Relaxed structures: Im-3m Li(110) on P6222 TaGe2(10-10)

12 cells of Li(110) on 3 of TaGe2(10-10), with [1-1-2] along [1-21-3]; the film is strained by +0.7% and −3.1% in the plane and +0.2% along its normal. The learned potential PET-MAD placed the film on the substrate, for up to three pairs of terminations. DFT then relaxed up to 6 Å on each side of the interface, with the rest of the substrate held and the rest of the film rigid, and the same atoms of each slab alone.

The interface (Ge54Li60Ta27), relaxed in r2SCAN+rVV10:
141
Lattice="4.9481 6.7315 0 -9.8962 6.7315 0 0 0 36" pbc="T T F"
Ta 0.004 2.245 6.562
Ta -4.944 8.976 6.562
Ta 0.004 8.976 6.562
Ge -5.979 4.648 6.682
Ge -1.031 4.648 6.682
Ge -8.839 6.578 6.69
Ge -3.891 6.578 6.69
Ge 1.057 6.578 6.69
Ge -5.979 11.379 6.682
Ge -2.468 2.251 7.426
Ge -7.416 8.982 7.426
Ge -2.468 8.982 7.426
Ta -3.727 4.473 8.33
Ta 1.221 4.473 8.33
Ta -6.167 6.748 8.325
Ta -1.218 6.748 8.325
Ta 3.73 6.748 8.325
Ta -3.727 11.204 8.33
Ge 0.005 2.243 9.173
Ge -4.943 8.974 9.173
Ge 0.005 8.974 9.173
Ge -6.187 4.473 9.672
Ge -1.239 4.473 9.672
Ge -8.655 6.745 9.675
Ge -3.707 6.745 9.675
Ge 1.241 6.745 9.675
Ge -6.187 11.204 9.672
Ta -2.476 2.244 10.451
Ta -7.424 8.975 10.451
Ta -2.476 8.975 10.451
Ge -3.733 4.511 11.135
Ge 1.215 4.511 11.135
Ge -6.159 6.708 11.136
Ge -1.21 6.708 11.136
Ge 3.738 6.708 11.136
Ge -3.733 11.242 11.135
Ge 0 2.244 11.845
Ge -4.948 8.975 11.845
Ge 0 8.975 11.845
Ta -6.185 4.488 12.585
Ta -1.237 4.488 12.585
Ta -8.659 6.731 12.585
Ta -3.711 6.731 12.585
Ta 1.237 6.731 12.585
Ta -6.185 11.219 12.585
Ge -7.425 8.981 13.325
Ge -2.483 2.251 13.362
Ge -2.46 8.959 13.352
Ge 1.244 4.504 14.025
Ge -6.185 6.709 14.033
Ge 3.68 6.718 14.046
Ge -3.691 11.219 14.028
Ge -3.685 4.512 14.071
Ge -1.264 6.694 14.078
Ta -0.017 2.245 14.676
Ta -4.945 8.962 14.683
Ta -0.006 8.974 14.742
Ge -8.659 6.766 15.408
Ge -6.23 4.463 15.455
Ge 1.283 6.763 15.473
Ge -6.211 11.192 15.473
Ge -1.26 4.422 15.593
Ge -3.681 6.765 15.557
Ge -7.451 8.963 16.017
Ge -2.477 8.946 16.132
Ge -2.473 2.241 16.162
Ta 1.245 4.472 16.749
Ta -6.227 6.733 16.807
Ta -1.121 6.709 16.833
Ta -3.703 11.291 16.783
Ta -3.812 4.491 16.855
Ta 3.732 6.698 16.858
Ge -4.987 9.063 17.519
Ge -0.035 2.252 17.647
Ge -0.001 8.96 17.694
Ge -8.674 6.737 18.377
Ge -6.479 4.41 18.456
Ge 1.472 6.547 18.495
Li -7.47 8.954 18.495
Ge 3.266 4.5 18.559
Li -2.621 8.797 18.719
Li -2.391 2.308 18.87
Ge -2.341 5.424 18.895
Ge -4.706 6.353 18.901
Li 0.118 4.424 19.417
Li -4.244 11.14 19.631
Li -4.323 3.868 19.816
Li 3.76 6.638 19.843
Li -0.573 7.35 19.79
Li -5.388 8.628 20.022
Li -6.961 6.361 20.171
Li 0.752 1.65 20.372
Li -3.286 7.069 20.829
Li -1.766 10.19 21.266
Li -6.711 10.889 21.413
Li -1.969 4.759 21.62
Li 1.204 6.263 21.789
Li -5.129 5.819 22.329
Li 1.287 9.197 22.335
Li -3.871 12.38 22.3
Li 0.262 3.402 22.527
Li -7.244 8.179 22.548
Li -4.186 9.254 22.514
Li -1.085 0.892 22.554
Li -1.403 7.624 22.649
Li -1.65 2.694 24.76
Li 1.649 3.816 24.76
Li -4.124 4.377 24.76
Li -0.825 5.499 24.76
Li -6.598 6.059 24.76
Li 2.473 6.62 24.76
Li -3.299 7.181 24.76
Li -9.072 7.742 24.76
Li -0.001 8.303 24.76
Li -5.773 8.864 24.76
Li -2.475 9.986 24.76
Li -4.949 11.669 24.76
Li 0.003 3.247 27.177
Li -2.471 4.93 27.177
Li 0.828 6.052 27.177
Li -4.945 6.613 27.177
Li 4.127 7.174 27.177
Li -1.646 7.735 27.177
Li -7.419 8.296 27.177
Li 1.653 8.857 27.177
Li -4.12 9.418 27.177
Li -0.821 10.54 27.177
Li -6.594 11.101 27.177
Li -3.295 12.223 27.177
Li -1.649 2.697 29.539
Li 1.65 3.819 29.539
Li -4.123 4.379 29.539
Li -0.824 5.501 29.539
Li -6.597 6.062 29.539
Li 2.474 6.623 29.539
Li -3.298 7.184 29.539
Li -9.071 7.745 29.539
Li 0 8.306 29.539
Li -5.772 8.867 29.539
Li -2.474 9.989 29.539
Li -4.948 11.672 29.539

The strained slab of Im-3m Li(110) alone (Li60), relaxed in r2SCAN+rVV10:
60
Lattice="4.9481 6.7315 0 -9.8962 6.7315 0 0 0 23.04" pbc="T T F"
Li -1.641 2.658 6.744
Li 1.658 3.78 6.744
Li -4.115 4.341 6.744
Li -0.816 5.463 6.744
Li -6.589 6.024 6.744
Li 2.482 6.585 6.744
Li -3.29 7.146 6.744
Li -9.063 7.707 6.744
Li 0.008 8.268 6.744
Li -5.765 8.829 6.744
Li -2.466 9.951 6.744
Li -4.94 11.634 6.744
Li 0.011 3.212 9.104
Li -2.463 4.895 9.104
Li 0.836 6.016 9.104
Li -4.937 6.577 9.104
Li 4.134 7.138 9.104
Li -1.638 7.699 9.104
Li -7.411 8.26 9.104
Li 1.66 8.821 9.104
Li -4.112 9.382 9.104
Li -0.814 10.504 9.104
Li -6.587 11.065 9.104
Li -3.288 12.187 9.104
Li -1.642 2.654 11.517
Li 1.657 3.776 11.517
Li -4.116 4.337 11.517
Li -0.817 5.459 11.517
Li -6.59 6.02 11.517
Li 2.482 6.581 11.517
Li -3.291 7.142 11.517
Li -9.064 7.703 11.517
Li 0.008 8.264 11.517
Li -5.765 8.825 11.517
Li -2.466 9.947 11.517
Li -4.94 11.63 11.517
Li 0.012 3.208 13.934
Li -2.462 4.891 13.934
Li 0.837 6.013 13.934
Li -4.936 6.574 13.934
Li 4.135 7.135 13.934
Li -1.637 7.696 13.934
Li -7.41 8.257 13.934
Li 1.661 8.818 13.934
Li -4.112 9.378 13.934
Li -0.813 10.5 13.934
Li -6.586 11.061 13.934
Li -3.287 12.183 13.934
Li -1.641 2.657 16.296
Li 1.658 3.779 16.296
Li -4.115 4.34 16.296
Li -0.816 5.462 16.296
Li -6.589 6.023 16.296
Li 2.483 6.584 16.296
Li -3.29 7.145 16.296
Li -9.063 7.706 16.296
Li 0.009 8.267 16.296
Li -5.764 8.828 16.296
Li -2.465 9.95 16.296
Li -4.939 11.632 16.296

The interface (Ge54Li60Ta27), relaxed in r2SCAN+rVV10:
141
Lattice="4.9481 6.7315 0 -9.8962 6.7315 0 0 0 36" pbc="T T F"
Ge -5.932 4.441 6.511
Ge -0.984 4.441 6.511
Ge -8.902 6.792 6.522
Ge -3.954 6.792 6.522
Ge 0.995 6.792 6.522
Ge -5.932 11.172 6.511
Ge -2.463 2.247 7.164
Ge -7.412 8.978 7.164
Ge -2.463 8.978 7.164
Ta -3.638 4.469 7.978
Ta 1.31 4.469 7.978
Ta -6.256 6.752 7.98
Ta -1.308 6.752 7.98
Ta 3.64 6.752 7.98
Ta -3.638 11.201 7.978
Ge 0.008 2.243 8.426
Ge -4.94 8.974 8.426
Ge 0.008 8.974 8.426
Ge -6.148 4.451 9.325
Ge -1.2 4.451 9.325
Ge -8.696 6.761 9.331
Ge -3.748 6.761 9.331
Ge 1.2 6.761 9.331
Ge -6.148 11.183 9.325
Ta -2.475 2.242 10.106
Ta -7.423 8.973 10.106
Ta -2.475 8.973 10.106
Ge -3.732 4.497 10.744
Ge 1.216 4.497 10.744
Ge -6.16 6.718 10.745
Ge -1.212 6.718 10.745
Ge 3.736 6.718 10.745
Ge -3.732 11.229 10.744
Ge -0.001 2.243 11.409
Ge -4.949 8.975 11.409
Ge -0.001 8.975 11.409
Ta -6.185 4.488 12.201
Ta -1.237 4.488 12.201
Ta -8.659 6.731 12.201
Ta -3.711 6.731 12.201
Ta 1.237 6.731 12.201
Ta -6.185 11.219 12.201
Ge -2.474 2.244 12.941
Ge -7.422 8.975 12.941
Ge -2.474 8.975 12.941
Ge 1.27 4.513 13.65
Ge -6.211 6.715 13.642
Ge -1.261 6.718 13.634
Ge 3.685 6.714 13.636
Ge -3.683 11.24 13.642
Ge -3.684 4.508 13.654
Ta 0.003 2.247 14.284
Ta -4.951 8.969 14.3
Ta 0.005 8.976 14.304
Ge -6.191 4.481 15.075
Ge -1.246 4.468 15.068
Ge -3.703 6.736 15.117
Ge 1.25 6.744 15.093
Ge -8.638 6.764 15.086
Ge -6.195 11.202 15.073
Ge -2.441 2.24 15.64
Ge -2.479 8.985 15.63
Ge -7.435 8.994 15.656
Ta 3.719 6.737 16.419
Ta -1.271 6.754 16.423
Ta -3.69 11.218 16.433
Ta 1.246 4.48 16.484
Ta -6.2 6.777 16.47
Ta -3.656 4.456 16.569
Ge 0.02 8.885 17.392
Ge -4.925 9.042 17.424
Ge 0.031 2.193 17.535
Ge -6.39 4.546 17.937
Ge -1.23 4.587 17.999
Ge -8.373 6.574 18.088
Ge -3.398 6.599 18.128
Ge 1.595 6.65 18.083
Ge -6.373 11.31 18.074
Ta -2.473 2.321 18.309
Ta -7.381 8.929 18.339
Ta -2.454 8.966 18.302
Li 4.168 6.77 19.439
Li -0.752 6.94 19.448
Li 1.04 4.675 19.541
Li -5.516 6.081 19.642
Li -3.899 11.194 19.551
Li -0.099 9.948 19.791
Li -4.723 8.449 20.006
Li -2.705 4.725 20.082
Li -0.272 2.621 20.207
Li -7.876 7.372 20.609
Li 1.684 7.606 20.605
Li -6.561 10.512 20.636
Li -2.365 9.352 21.448
Li -3.403 6.734 22.216
Li -0.751 4.952 22.334
Li -1.877 2.193 22.441
Li -6.745 5.292 22.404
Li 1.452 2.896 22.483
Li -4.173 3.837 22.476
Li -9.691 6.818 22.469
Li -0.274 7.802 22.544
Li -5.999 8.096 22.509
Li 2.331 5.745 22.566
Li -4.678 10.669 22.575
Li -0.151 2.541 24.851
Li -2.625 4.224 24.851
Li 0.673 5.346 24.851
Li -5.099 5.907 24.851
Li 3.972 6.468 24.851
Li -1.801 7.029 24.851
Li -7.573 7.59 24.851
Li 1.498 8.15 24.851
Li -4.275 8.711 24.851
Li -0.976 9.833 24.851
Li -6.749 10.394 24.851
Li -3.45 11.516 24.851
Li -1.797 1.973 27.268
Li 1.502 3.095 27.268
Li -4.271 3.656 27.268
Li -0.972 4.777 27.268
Li -6.745 5.338 27.268
Li 2.327 5.899 27.268
Li -3.446 6.46 27.268
Li -9.219 7.021 27.268
Li -0.147 7.582 27.268
Li -5.92 8.143 27.268
Li -2.621 9.265 27.268
Li -5.095 10.948 27.268
Li -0.15 2.544 29.63
Li -2.624 4.227 29.63
Li 0.674 5.349 29.63
Li -5.098 5.91 29.63
Li 3.973 6.47 29.63
Li -1.8 7.031 29.63
Li -7.572 7.592 29.63
Li 1.499 8.153 29.63
Li -4.274 8.714 29.63
Li -0.975 9.836 29.63
Li -6.748 10.397 29.63
Li -3.449 11.519 29.63
